Relaxed structures from a DFT study of these cases:
- an O vacancy with added H near the interface of amorphous Al2O3 on amorphous InGa3Zn2O8
- an O vacancy near the interface of amorphous Al2O3 on amorphous InGa3Zn2O8

They can include metastable forms and reference structures, such as a clean host or a free molecule. Learned potentials proposed many of the starting structures, and made any amorphous part.

A periodic cell (Al52Ga30HIn10O157Zn20, charge +3), relaxed in r2SCAN:
270
Lattice="11 0 0 0 11 0 0 0 25.3497" pbc="T T T"
Ga 8.409 3.775 0.139
O 7.807 9.331 0.287
O 0.342 9.856 0.292
In 2.568 3.838 0.359
Zn 7.301 0.267 0.575
Zn 3.661 0.628 0.712
O 5.617 7.112 0.763
Ga 9.595 9.08 0.884
Ga 5.668 5.196 0.98
O 8.944 5.354 1.08
Ga 3.478 7.266 1.08
O 5.852 3.187 1.218
In 10.959 6.147 1.169
O 1.543 7.645 1.243
O 3.741 5.32 1.358
O 9.137 2.673 1.457
Zn 0.078 2.848 1.607
O 0.484 0.963 1.727
O 3.06 2.301 1.72
O 3.363 10.064 1.804
Zn 1.515 9.61 1.892
O 9.043 10.465 2.139
O 6.331 0.427 2.261
O 9.867 7.742 2.282
O 0.742 4.495 2.352
Zn 8.305 6.358 2.612
Ga 6.08 2.172 2.692
O 5.985 5.416 2.91
O 3.955 7.718 2.879
Ga 10.37 0.328 3.044
Zn 8.906 3.509 3.084
O 7.286 7.869 3.199
Zn 4.238 4.608 3.285
In 7.324 9.919 3.35
Ga 2.823 1.986 3.492
Ga 5.641 7.188 3.49
Ga 3.903 9.842 3.534
O 0.429 9.791 3.59
O 4.65 2.66 3.904
Ga 10.652 8.09 3.918
O 7.347 2.588 4.007
O 9.048 5.137 4.03
Ga 1.127 4.887 4.096
O 0.927 6.782 4.069
O 2.931 0.351 4.207
O 9.98 1.74 4.198
O 5.505 9.709 4.4
Zn 2.788 7.182 4.469
O 1.681 2.937 4.574
O 3.033 5.205 4.692
O 8.54 10.583 4.946
Zn 1.637 10.297 5.13
Ga 8.276 1.404 5.155
O 3.066 8.939 5.159
O 5.215 7.203 5.329
Ga 5.484 2.527 5.597
O 9.886 7.976 5.584
Zn 10.9 2.67 5.682
In 8.102 4.608 5.727
O 0.395 4.673 5.851
O 6.132 4.193 6.048
Ga 4.831 8.925 6.075
O 6.648 1.203 6.19
Zn 4.934 5.682 6.34
O 8.926 2.708 6.448
In 2.368 3.948 6.494
Zn 10.613 6.356 6.455
In 8.81 9.391 6.641
O 0.447 10.413 6.594
O 4.007 2.618 6.751
O 4.551 10.58 7.027
O 6.78 9.057 7.151
O 8.81 5.748 7.302
O 0.984 2.477 7.421
O 1.06 7.17 7.497
Ga 6.327 10.874 7.602
Zn 1.531 0.607 7.692
O 3.466 5.352 7.679
Ga 0.655 8.904 7.689
H 7.082 5.714 7.936
O 4.16 8.181 7.982
O 8.453 0.074 8.078
O 6.137 5.905 8.122
In 8.134 2.141 8.329
Ga 4.403 2.06 8.438
O 9.945 9.002 8.499
O 6.149 1.535 8.742
Zn 2.618 7.063 8.698
O 1.915 9.712 8.748
Ga 3.802 9.962 8.673
O 3.147 0.857 8.924
Zn 9.317 5.269 9.024
In 6.034 7.963 9.034
Ga 4.691 5.108 9.059
Ga 0.324 2.768 9.16
O 9.555 3.362 9.335
O 5.604 10.041 9.498
O 0.108 0.921 9.6
O 4.394 3.431 9.712
Ga 9.51 10.887 9.716
O 1.546 3.988 9.817
O 7.749 7.376 9.987
Ga 9.452 8.017 10.01
O 4.625 6.55 10.143
Zn 1.806 0.108 10.319
O 10.132 6.351 10.311
O 8.256 1.149 10.463
Zn 6.328 0.512 10.599
O 1.93 7.078 10.59
Ga 2.942 3.342 10.916
O 9.773 9.558 11.031
O 2.994 9.835 11.163
In 0.754 5.471 11.257
O 2.341 1.715 11.483
In 9.164 2.613 11.742
Zn 7.807 6.335 11.755
Ga 2.154 8.386 11.9
O 10.948 3.627 12.032
Ga 4.389 6.418 11.963
O 5.258 1.127 12.057
O 8.136 4.472 12.072
O 3.438 4.711 12.073
O 6.067 6.969 12.428
Zn 3.684 0.127 12.47
O 10.272 1.049 12.817
Ga 1.057 1.45 12.851
O 8.493 7.888 12.926
Ga 9.845 9.16 12.905
O 3.423 7.574 13.023
O 0.607 8.379 13.001
O 0.67 5.691 13.325
Ga 6.153 1.904 13.441
O 1.999 10.968 13.466
O 8.005 2.126 13.586
O 5.966 3.723 13.634
Ga 6.757 8.292 13.585
Zn 4.081 4.122 13.793
Al 7.807 4.137 13.802
O 6.556 10.093 13.769
Al 0.161 4.092 13.867
O 1.38 2.786 13.992
Al 0.72 7.12 14.305
O 9.717 10.056 14.489
Ga 9.425 0.959 14.614
O 9.513 4.026 14.55
O 7.502 5.654 14.756
Al 3.749 7.557 14.894
O 4.207 5.744 14.974
O 5.505 1.396 15.129
O 5.781 7.65 15.102
O 3.441 9.354 15.119
Al 2.06 10.478 15.154
O 2.1 6.864 15.309
O 10.341 7.315 15.339
Al 6.474 10.876 15.328
O 3.304 3.46 15.513
Al 5.885 5.821 15.612
Al 8.78 6.524 15.73
O 10.566 1.935 15.847
Al 1.506 2.533 15.799
O 0.835 4.319 15.787
Al 2.531 5.171 15.844
O 8.062 0.417 15.914
O 2.333 0.979 16.017
Al 9.986 9.019 16.007
O 0.736 9.659 16.033
O 8.286 8.251 16.074
Al 4.808 2.733 16.188
Al 9.836 3.583 16.365
O 5.852 4.158 16.457
O 5.79 9.829 16.54
Al 6.638 8.239 16.754
Al 4.129 9.394 16.776
O 8.148 2.894 16.946
O 9.045 5.201 16.907
O 4.094 7.665 16.996
O 6.749 6.393 17.167
Al 7.372 4.448 17.356
Al 8.04 1.24 17.492
O 2.65 5.315 17.587
O 4.384 1.975 17.675
O 1.628 2.596 17.745
O 2.963 10.233 17.659
Al 1.218 9.644 17.771
Al 2.762 1.056 17.917
Al 2.94 6.985 18.148
O 10.267 9.143 18.075
O 10.408 3.489 18.175
O 1.488 7.981 18.246
O 6.618 0.637 18.34
Al 1.307 4.348 18.366
O 9.452 0.84 18.482
Al 0.011 1.828 18.541
O 6.95 8.554 18.476
O 0.988 0.237 18.575
O 0.234 5.738 18.602
Al 9.569 5.067 18.947
Al 7.355 6.851 18.938
Al 10.854 7.445 18.965
O 7.609 4.797 19.077
O 9.102 6.877 19.072
Al 5.222 1.575 19.219
Al 9.557 10.268 19.342
Al 6.481 10.082 19.391
O 3.484 0.959 19.681
O 4.829 9.361 19.651
O 3.571 6.805 19.766
O 6.063 2.921 20.129
O 2.036 4.236 20.055
O 6.076 6.457 20.107
O 0.585 1.911 20.249
O 8.067 10.089 20.234
Al 1.101 0.16 20.476
Al 6.257 4.71 20.514
O 5.809 0.468 20.633
Al 5.014 7.843 20.644
O 2.218 9.746 20.598
O 9.895 4.696 20.668
O 0.282 7.503 20.689
Al 3.892 10.489 20.672
Al 3.064 5.503 20.819
O 10.555 10.325 20.767
Al 1.457 3.025 21.23
O 4.491 4.614 21.403
Al 6.677 1.821 21.464
Al 0.158 5.817 21.534
Al 1.842 8.143 21.527
O 6.344 8.597 21.647
O 8.361 2.307 21.943
O 1.913 6.25 21.918
O 3.698 8.171 21.902
Al 7.731 9.555 21.894
O 7.303 4.854 22.022
Al 8.979 4.162 22.109
O 1.122 0.398 22.287
O 2.813 2.431 22.263
O 0.574 3.993 22.364
O 4.036 10.912 22.493
Al 4.253 3.381 22.648
Al 10.751 10.15 22.584
O 9.221 9.03 22.722
O 5.729 2.429 22.845
O 9.91 5.992 22.797
O 7.235 0.059 22.887
Al 2.606 0.802 23.044
O 0.953 8.814 23.053
Al 8.579 1.338 23.445
Al 6.687 5.738 23.431
O 5.114 6.363 23.493
Al 9.348 7.442 23.535
Al 4.291 7.867 23.501
Al 5.497 10.753 23.509
O 10.073 0.444 23.893
O 9.394 3.673 23.882
Al 0.147 3.947 24.024
O 7.682 7.082 24.056
O 5.441 9.109 24.186
O 4.16 3.469 24.425
O 2.245 0.515 24.717
Al 5.811 2.594 24.744
O 2.99 7.92 24.701
O 7.608 1.929 24.831
O 6.733 4.529 24.799
Al 1.174 8.347 24.786
O 5.287 0.808 24.949
O 0.681 2.572 25.03
O 1.026 5.131 24.994
O 10.361 7.685 24.987
Al 6.636 8.134 25.061
Al 0.514 0.706 25.2

A periodic cell (Al52Ga30HIn10O157Zn20, charge +3), relaxed in r2SCAN:
270
Lattice="11 0 0 0 11 0 0 0 25.3497" pbc="T T T"
Ga 8.393 3.747 0.148
O 7.808 9.304 0.286
O 0.338 9.825 0.298
In 2.555 3.807 0.385
Zn 7.301 0.236 0.571
Zn 3.655 0.575 0.711
O 5.604 7.095 0.752
Ga 9.593 9.045 0.891
Ga 5.664 5.179 0.979
O 8.942 5.324 1.085
Ga 3.489 7.253 1.093
O 5.866 3.156 1.22
In 10.958 6.117 1.174
O 1.545 7.608 1.243
O 3.745 5.297 1.359
O 9.096 2.646 1.484
Zn 0.034 2.813 1.624
O 0.483 0.935 1.72
O 3.098 2.258 1.721
O 3.366 9.982 1.767
Zn 1.51 9.552 1.902
O 9.036 10.432 2.144
O 6.311 0.362 2.249
O 0.758 4.45 2.332
O 9.859 7.709 2.288
Zn 8.294 6.326 2.612
Ga 6.053 2.106 2.674
O 6.002 5.391 2.904
O 3.972 7.681 2.908
Ga 10.385 0.278 3.031
Zn 8.828 3.483 3.105
O 7.286 7.83 3.23
Zn 4.255 4.582 3.275
In 7.33 9.88 3.365
Ga 2.864 1.948 3.495
Ga 5.648 7.141 3.548
Ga 3.912 9.769 3.501
O 0.418 9.739 3.59
O 4.679 2.647 3.919
Ga 10.627 8.038 3.944
O 7.305 2.481 4.03
O 9.055 5.103 4.028
O 0.933 6.761 4.047
Ga 1.142 4.869 4.068
O 2.94 0.29 4.151
O 10.015 1.698 4.17
O 5.505 9.672 4.4
Zn 2.79 7.139 4.529
O 1.723 2.888 4.569
O 3.022 5.176 4.633
O 8.553 10.533 4.97
Ga 8.353 1.36 5.139
Zn 1.643 10.274 5.103
O 3.067 8.912 5.15
O 5.22 7.161 5.389
Ga 5.644 2.578 5.564
Zn 10.99 2.637 5.65
O 9.862 7.886 5.611
O 0.464 4.648 5.827
In 8.311 4.656 5.84
O 6.336 4.209 6.085
Ga 4.806 8.914 6.066
O 6.765 1.231 6.292
O 9.033 2.665 6.394
In 2.487 3.975 6.436
Zn 10.781 6.347 6.532
Zn 5.239 5.714 6.557
O 0.45 10.391 6.567
O 4.146 2.668 6.719
In 8.856 9.379 6.692
O 4.53 10.599 6.977
O 6.793 9.088 7.165
O 1.096 2.486 7.404
O 1.288 7.204 7.368
O 9.233 5.471 7.491
Ga 6.278 10.866 7.597
Zn 1.537 0.607 7.653
O 3.579 5.342 7.683
Ga 0.73 8.882 7.661
O 4.13 8.224 7.954
O 8.597 0.049 8.179
In 8.112 2.104 8.216
Ga 4.417 2.122 8.431
H 9.595 4.24 8.396
O 6.293 5.814 8.389
O 10.028 8.767 8.408
Ga 3.774 10.022 8.634
Zn 2.661 7.004 8.745
O 1.899 9.8 8.731
O 6.149 1.535 8.757
O 3.165 0.908 8.906
Zn 8.184 6.025 8.945
O 9.616 3.442 9.042
In 5.915 8.004 9.049
Ga 0.394 2.815 9.108
Ga 4.747 5.124 9.135
O 5.546 10.091 9.485
O 0.126 1.029 9.667
Ga 9.52 0.057 9.841
O 4.374 3.444 9.753
O 1.52 4.069 9.844
O 7.722 7.679 9.911
Ga 9.528 8.103 10.041
O 4.418 6.626 10.149
Zn 1.834 0.17 10.318
O 8.234 1.296 10.47
O 9.726 6.33 10.469
O 1.653 7.145 10.527
Zn 6.273 0.586 10.577
Ga 2.91 3.41 10.943
O 9.838 9.65 11.029
In 0.494 5.497 11.176
O 2.949 9.833 11.169
O 2.336 1.762 11.496
In 9.117 2.618 11.852
Zn 8.003 6.353 11.86
Ga 2.109 8.36 11.866
O 10.901 3.614 12.025
Ga 4.435 6.424 11.99
O 5.24 1.113 12.085
O 8.083 4.451 12.136
O 3.5 4.73 12.099
O 6.138 6.984 12.355
Zn 3.665 0.104 12.48
O 10.255 1.025 12.839
Ga 1.041 1.463 12.844
O 8.512 7.968 12.929
Ga 9.874 9.235 12.924
O 3.419 7.585 12.99
O 0.597 8.41 13.024
O 0.578 5.712 13.273
Ga 6.129 1.874 13.477
O 1.98 10.989 13.474
Ga 6.751 8.311 13.571
O 7.981 2.094 13.654
O 5.95 3.692 13.7
Zn 4.069 4.109 13.812
O 6.548 10.108 13.789
Al 0.139 4.11 13.868
Al 7.766 4.125 13.862
O 1.35 2.798 13.99
Al 0.68 7.116 14.29
O 9.709 10.07 14.531
O 9.492 4.009 14.563
Ga 9.41 0.956 14.662
O 7.488 5.666 14.772
Al 3.724 7.558 14.871
O 4.197 5.75 14.972
O 5.771 7.655 15.082
O 3.423 9.353 15.112
O 5.482 1.381 15.167
Al 2.042 10.482 15.156
O 2.078 6.851 15.266
O 10.324 7.311 15.357
Al 6.463 10.873 15.359
O 3.285 3.461 15.523
Al 5.865 5.834 15.628
Al 1.491 2.538 15.8
O 0.818 4.332 15.773
Al 2.513 5.175 15.842
Al 8.761 6.532 15.761
O 10.556 1.936 15.87
O 8.048 0.405 15.953
O 2.316 0.982 16.022
Al 9.98 9.016 16.035
O 0.73 9.653 16.044
O 8.274 8.257 16.092
Al 4.792 2.738 16.205
Al 9.818 3.581 16.379
O 5.832 4.169 16.477
O 5.771 9.818 16.554
Al 6.628 8.243 16.767
Al 4.108 9.384 16.771
O 9.025 5.196 16.918
O 8.127 2.891 16.957
O 4.072 7.655 16.986
O 6.736 6.402 17.174
Al 7.354 4.444 17.372
Al 8.019 1.239 17.52
O 2.631 5.317 17.584
O 4.365 1.984 17.693
O 1.612 2.601 17.747
O 2.954 10.233 17.659
Al 1.214 9.642 17.779
Al 2.747 1.056 17.921
O 10.256 9.141 18.08
O 10.392 3.487 18.181
Al 2.929 6.981 18.155
O 1.477 7.977 18.252
O 6.595 0.63 18.353
Al 1.297 4.348 18.376
O 9.439 0.842 18.498
Al -0.001 1.827 18.546
O 6.937 8.552 18.491
O 0.978 0.236 18.577
O 0.22 5.735 18.603
Al 9.557 5.064 18.956
Al 7.343 6.851 18.954
Al 10.845 7.44 18.974
O 7.597 4.798 19.087
O 9.092 6.875 19.079
Al 5.204 1.569 19.233
Al 9.546 10.267 19.35
Al 6.465 10.075 19.412
O 3.466 0.95 19.689
O 4.811 9.352 19.655
O 3.561 6.793 19.769
O 6.058 2.913 20.135
O 2.024 4.231 20.062
O 6.063 6.449 20.118
O 8.059 10.091 20.241
O 0.575 1.905 20.253
Al 1.091 0.153 20.48
Al 6.246 4.7 20.526
O 5.793 0.461 20.644
Al 5.002 7.836 20.649
O 2.203 9.733 20.598
O 9.888 4.685 20.671
O 0.274 7.489 20.697
Al 3.875 10.477 20.678
Al 3.057 5.493 20.828
O 10.548 10.313 20.772
Al 1.448 3.015 21.237
O 4.48 4.598 21.407
Al 6.67 1.812 21.472
Al 0.15 5.803 21.542
Al 1.833 8.132 21.534
O 6.338 8.6 21.636
O 8.357 2.294 21.948
O 1.904 6.237 21.926
O 3.688 8.16 21.906
Al 7.729 9.545 21.899
O 7.298 4.839 22.027
Al 8.978 4.153 22.119
O 1.115 0.388 22.289
O 2.803 2.423 22.27
O 0.557 3.977 22.371
O 4.024 10.898 22.495
Al 10.747 10.135 22.59
Al 4.243 3.372 22.661
O 9.216 9.012 22.724
O 9.894 5.973 22.797
O 7.231 0.045 22.89
O 5.721 2.419 22.851
Al 2.598 0.792 23.048
O 0.948 8.799 23.058
Al 8.577 1.324 23.448
Al 6.68 5.72 23.435
O 5.107 6.345 23.476
Al 9.34 7.424 23.539
Al 4.282 7.846 23.505
Al 5.49 10.734 23.505
O 10.068 0.424 23.897
O 9.386 3.652 23.894
Al 0.142 3.921 24.035
O 7.673 7.065 24.056
O 5.437 9.09 24.18
O 4.148 3.448 24.438
O 2.238 0.494 24.717
Al 5.799 2.568 24.75
O 2.987 7.897 24.704
O 7.601 1.905 24.833
O 6.724 4.514 24.804
Al 1.173 8.319 24.79
O 5.28 0.783 24.946
O 0.668 2.548 25.044
O 1.024 5.108 24.994
O 10.357 7.657 24.989
Al 6.629 8.117 25.061
Al 0.511 0.679 25.206

A periodic cell (Al52Ga30HIn10O157Zn20, charge +3), relaxed in r2SCAN:
270
Lattice="11 0 0 0 11 0 0 0 25.3497" pbc="T T T"
Ga 8.429 3.882 0.166
O 7.846 9.396 0.299
O 0.379 9.93 0.31
In 2.584 3.903 0.374
Zn 7.289 0.316 0.507
Zn 3.684 0.666 0.691
O 5.609 7.199 0.728
Ga 9.638 9.141 0.909
Ga 5.685 5.276 0.956
O 8.977 5.471 1.072
Ga 3.53 7.364 1.095
O 5.859 3.249 1.18
In 0.005 6.215 1.177
O 1.595 7.727 1.246
O 3.764 5.399 1.367
O 9.11 2.793 1.51
Zn 0.048 2.935 1.646
O 3.074 2.325 1.681
O 0.495 1.049 1.755
O 3.407 10.131 1.835
Zn 1.551 9.685 1.918
O 6.328 0.449 2.185
O 9.117 10.519 2.17
O 9.921 7.801 2.301
O 0.807 4.569 2.354
Ga 6.063 2.19 2.625
Zn 8.363 6.406 2.681
O 6.038 5.5 2.862
O 4.036 7.819 2.925
Ga 10.415 0.407 3.101
Zn 8.836 3.55 3.189
O 7.322 7.97 3.206
Zn 4.298 4.676 3.271
In 7.392 10.025 3.323
Ga 2.846 2.032 3.461
Ga 5.709 7.23 3.52
O 0.496 9.862 3.631
Ga 3.973 9.928 3.569
O 4.646 2.745 3.819
Ga 10.729 8.137 3.93
O 7.265 2.564 3.995
O 1.045 6.854 4.017
Ga 1.244 4.961 4.101
O 8.966 5.176 4.12
O 2.959 0.414 4.238
O 9.961 1.827 4.216
O 5.594 9.979 4.441
O 1.751 3.033 4.534
Zn 2.832 7.331 4.515
O 3.166 5.322 4.75
O 8.531 10.691 4.991
Ga 8.228 1.504 5.243
Zn 1.729 10.3 5.189
O 3.26 9.038 5.26
O 5.394 7.336 5.4
Ga 5.569 2.726 5.483
O 9.978 7.999 5.577
Zn 10.773 2.886 5.672
O 6.014 4.473 5.809
O 0.529 4.743 5.845
In 8.027 4.841 5.924
Ga 5.186 9.113 6.061
Zn 4.677 5.798 6.181
O 6.628 1.491 6.344
O 8.888 2.855 6.444
In 2.401 3.828 6.52
O 4.028 2.482 6.614
Zn 10.689 6.356 6.565
In 8.799 9.386 6.588
O 0.523 10.264 6.645
O 6.81 9.103 7.151
O 9.015 5.856 7.348
O 0.846 2.523 7.394
O 1.309 7.115 7.422
O 4.623 10.324 7.49
Zn 1.174 0.648 7.729
O 3.699 5.13 7.747
Ga 0.611 8.751 7.746
Ga 4.386 1.187 7.824
O 8.409 0.131 8.223
In 7.689 2.271 8.213
O 9.842 8.79 8.332
Ga 6.545 10.482 8.403
O 6.841 4.176 8.59
Zn 2.706 6.708 8.717
O 2.874 0.617 8.762
O 4.162 8.042 8.756
O 5.904 1.215 8.89
Ga 5.098 4.514 8.918
Ga 3.409 9.692 8.975
Ga 0.085 2.844 9.09
Zn 8.626 5.205 9.118
O 1.56 9.394 9.164
O 9.338 3.272 9.43
O 10.972 0.95 9.564
O 4.27 3.012 9.737
O 1.451 3.944 9.748
O 7.794 6.969 9.908
In 5.875 7.73 9.924
Ga 9.418 7.883 9.865
Ga 9.351 10.985 9.856
H 4.918 2.329 10.021
O 10.234 6.28 10.084
O 6.374 9.725 10.091
O 4.926 5.821 10.17
Zn 1.598 0.07 10.312
O 2.296 6.81 10.739
O 8.137 1.001 10.812
Ga 2.772 3.22 10.837
O 9.691 9.452 10.929
O 3.118 9.817 11.077
In 0.66 5.402 11.2
O 2.215 1.593 11.438
Zn 6.637 10.955 11.565
In 9.095 2.645 11.67
Ga 4.002 6.231 11.734
Zn 7.749 6.298 11.827
Ga 2.197 8.384 11.851
O 10.934 3.555 12.04
O 5.188 1.188 12.105
O 3.248 4.509 12.084
O 8.142 4.495 12.111
O 5.878 7.237 12.074
Zn 3.589 0.225 12.419
O 10.198 1.052 12.82
Ga 0.968 1.445 12.847
Ga 9.808 9.117 12.808
O 8.398 7.885 12.88
O 0.596 8.339 12.869
O 3.394 7.498 12.998
O 0.643 5.666 13.269
Ga 6.064 2.072 13.428
Ga 6.645 8.304 13.442
O 1.924 10.921 13.404
O 7.927 2.196 13.602
O 5.913 3.87 13.625
O 6.577 10.17 13.555
Al 0.162 4.072 13.849
Zn 3.991 4.118 13.791
Al 7.827 4.131 13.82
O 1.389 2.761 13.979
Al 0.717 7.105 14.221
O 9.7 10.022 14.401
Ga 9.427 0.96 14.586
O 9.522 4.03 14.553
O 7.502 5.682 14.704
Al 3.725 7.543 14.843
O 4.18 5.743 14.979
O 5.768 7.652 14.966
O 3.417 9.352 15.046
O 5.493 1.44 15.104
Al 2.037 10.482 15.109
O 10.328 7.321 15.242
Al 6.478 10.932 15.2
O 2.069 6.87 15.271
O 3.287 3.466 15.527
Al 5.879 5.811 15.558
Al 8.776 6.536 15.691
O 8.058 0.416 15.847
O 10.563 1.932 15.832
Al 1.513 2.536 15.787
O 0.833 4.323 15.758
Al 2.51 5.189 15.841
Al 9.987 9.017 15.924
O 2.334 0.976 15.977
O 8.297 8.263 16.041
O 0.714 9.676 15.998
Al 4.797 2.753 16.192
Al 9.839 3.591 16.352
O 5.862 4.165 16.433
O 5.794 9.836 16.366
Al 6.64 8.263 16.686
Al 4.13 9.422 16.691
O 8.148 2.893 16.926
O 9.031 5.214 16.871
O 4.11 7.694 16.935
O 6.731 6.429 17.101
Al 7.376 4.45 17.336
Al 8.036 1.23 17.45
O 2.646 5.346 17.576
O 2.975 10.24 17.612
O 4.381 1.989 17.671
O 1.63 2.612 17.72
Al 1.213 9.659 17.743
Al 2.764 1.06 17.904
Al 2.965 7.021 18.121
O 10.293 9.16 18.072
O 10.407 3.511 18.157
O 1.503 7.997 18.21
O 6.607 0.632 18.29
O 9.454 0.846 18.442
Al 1.303 4.373 18.358
O 6.924 8.596 18.407
O 1.005 0.26 18.548
Al 0.012 1.847 18.515
O 0.223 5.765 18.567
Al 9.562 5.105 18.932
Al 7.346 6.894 18.886
Al 10.86 7.475 18.939
O 7.608 4.834 19.044
O 9.095 6.915 19.028
Al 5.232 1.593 19.212
Al 9.571 10.285 19.326
Al 6.487 10.105 19.377
O 4.836 9.391 19.643
O 3.491 0.966 19.668
O 3.584 6.841 19.743
O 2.027 4.273 20.044
O 6.077 2.957 20.105
O 6.087 6.5 20.074
O 0.593 1.946 20.219
O 8.078 10.09 20.202
Al 1.109 0.196 20.457
Al 6.264 4.751 20.5
O 5.847 0.508 20.611
Al 5.026 7.875 20.637
O 2.208 9.769 20.573
O 9.894 4.753 20.655
O 0.285 7.539 20.665
Al 3.879 10.495 20.664
Al 3.066 5.541 20.796
O 10.557 10.379 20.759
Al 1.447 3.061 21.224
O 4.498 4.657 21.372
Al 6.7 1.867 21.454
Al 0.158 5.866 21.524
Al 1.841 8.182 21.52
O 6.36 8.639 21.626
O 8.382 2.372 21.934
O 1.918 6.29 21.899
O 3.706 8.225 21.887
Al 7.748 9.6 21.88
O 7.314 4.913 22.005
Al 8.992 4.222 22.111
O 2.818 2.489 22.249
O 1.142 0.45 22.26
O 0.556 4.027 22.358
O 4.042 10.961 22.467
Al 4.259 3.441 22.635
Al 10.765 10.213 22.582
O 9.237 9.089 22.718
O 5.74 2.489 22.823
O 9.92 6.054 22.791
O 7.256 0.124 22.856
Al 2.617 0.86 23.032
O 0.967 8.869 23.046
Al 8.609 1.416 23.443
Al 6.708 5.812 23.413
O 5.13 6.424 23.448
Al 9.376 7.507 23.545
Al 4.316 7.932 23.489
Al 5.513 10.819 23.472
O 10.098 0.509 23.888
O 9.398 3.737 23.893
Al 0.157 4.004 24.032
O 7.7 7.156 24.048
O 5.479 9.178 24.158
O 4.17 3.542 24.408
O 2.254 0.579 24.704
Al 5.826 2.662 24.724
O 3.026 8.008 24.697
O 7.624 1.992 24.819
O 6.757 4.615 24.791
Al 1.21 8.427 24.791
O 5.295 0.87 24.909
O 1.049 5.195 24.982
O 10.396 7.761 24.991
O 0.675 2.64 25.055
Al 6.666 8.213 25.058
Al 0.534 0.781 25.227
